Relaxed structures: I4/mmm Bi2O2Se(103) on F-43m CdS(110)

3 cells of Bi2O2Se(103) on 4 of CdS(110), with [33-1] along [1-1-1]; the film is strained by +0.6% and −1.8% in the plane and +1.2% along its normal. The learned potential PET-MAD placed the film on the substrate, for up to three pairs of terminations. DFT then relaxed up to 6 Å on each side of the interface, with the rest of the substrate held and the rest of the film rigid, and the same atoms of each slab alone.

The strained slab of I4/mmm Bi2O2Se(103) alone (48 Bi, 48 O and 24 Se atoms), relaxed in r2SCAN+rVV10:
120
Lattice="8.2902 5.862 0 -8.2902 5.862 0 0 0 34.56" pbc="T T F"
O 0.376 2.44 6.675
O 0.376 6.348 6.675
O 0.376 10.256 6.674
Bi -1.858 2.453 7.273
Bi -1.858 6.36 7.272
Bi -1.857 10.269 7.273
Bi 1.244 4.167 7.528
Se -4.213 4.488 7.54
Bi -7.046 6.121 7.528
Se 4.077 6.442 7.54
Bi 1.243 8.075 7.528
Se -4.212 8.397 7.54
O -0.899 4.438 8.094
O 7.392 6.392 8.094
O -0.9 8.345 8.095
O -2.114 2.517 9.471
O 6.176 4.471 9.471
O -2.114 6.425 9.47
Bi 3.899 4.476 9.955
Bi -4.391 6.43 9.955
Bi 3.899 8.384 9.955
Se 1.319 2.659 10.089
Se 1.318 6.567 10.088
Se 1.319 10.476 10.088
Bi -1.263 4.45 10.371
Bi 7.028 6.403 10.371
Bi -1.262 8.358 10.371
O -3.448 4.492 10.911
O 4.842 6.446 10.911
O -3.448 8.4 10.911
O 3.505 4.5 12.296
O -4.785 6.454 12.296
O 3.505 8.408 12.296
Bi 1.246 4.489 12.879
Bi -7.044 6.443 12.879
Bi 1.246 8.397 12.879
Se -1.306 2.555 13.011
Se -1.306 6.463 13.011
Se -1.305 10.371 13.011
Bi -3.861 4.503 13.14
Bi 4.429 6.457 13.14
Bi -3.861 8.411 13.14
O 2.172 2.547 13.724
O -6.118 4.501 13.724
O 2.172 6.455 13.724
O 0.874 4.5 15.143
O -7.417 6.454 15.143
O 0.874 8.408 15.143
Bi -1.385 4.489 15.726
Bi 6.905 6.443 15.726
Bi -1.385 8.397 15.726
Se 4.353 4.509 15.857
Se -3.937 6.463 15.857
Se 4.353 8.417 15.857
Bi 1.797 2.549 15.986
Bi 1.797 6.457 15.986
Bi 1.797 10.365 15.986
O -0.459 2.547 16.571
O -0.459 6.455 16.571
O -0.459 10.363 16.571
O -1.758 4.5 17.99
O 6.532 6.454 17.99
O -1.758 8.408 17.99
Bi -4.016 4.489 18.572
Bi 4.274 6.443 18.572
Bi -4.016 8.397 18.572
Se 1.722 4.509 18.704
Se -6.568 6.463 18.704
Se 1.722 8.417 18.704
Bi -0.834 2.549 18.833
Bi -0.834 6.457 18.833
Bi -0.834 10.365 18.833
O -3.091 2.547 19.418
O 5.2 4.501 19.418
O -3.091 6.455 19.418
O -4.389 4.5 20.837
O 3.901 6.454 20.837
O -4.389 8.408 20.837
Bi 1.642 2.535 21.419
Bi 1.642 6.443 21.419
Bi 1.642 10.351 21.419
Se -0.91 4.509 21.551
Se 7.381 6.463 21.551
Se -0.91 8.417 21.551
Bi -3.466 2.549 21.68
Bi 4.825 4.503 21.68
Bi -3.466 6.457 21.68
O 2.568 4.501 22.264
O -5.722 6.455 22.264
O 2.568 8.409 22.264
O 1.231 2.537 23.648
O 1.231 6.445 23.648
O 1.231 10.353 23.648
Bi -0.966 2.502 24.173
Bi -0.966 6.41 24.173
Bi -0.966 10.318 24.173
Se -3.526 4.586 24.444
Se 4.765 6.54 24.444
Se -3.526 8.494 24.444
Bi 2.17 4.478 24.616
Bi -6.121 6.432 24.616
Bi 2.17 8.386 24.616
O -0.105 0.563 25.078
O -0.105 4.471 25.078
O -0.105 8.379 25.078
O -1.315 2.486 26.471
O -1.315 6.394 26.471
O -1.315 10.302 26.471
Se 2.03 2.53 27.011
Bi 4.811 4.209 27.008
Se -6.261 4.484 27.011
Bi -3.479 6.163 27.008
Se 2.03 6.439 27.011
Bi 4.811 8.117 27.008
Bi -0.386 0.509 27.283
Bi -0.386 4.417 27.283
Bi -0.386 8.325 27.283
O -2.601 4.409 27.853
O 5.689 6.363 27.853
O -2.601 8.317 27.853
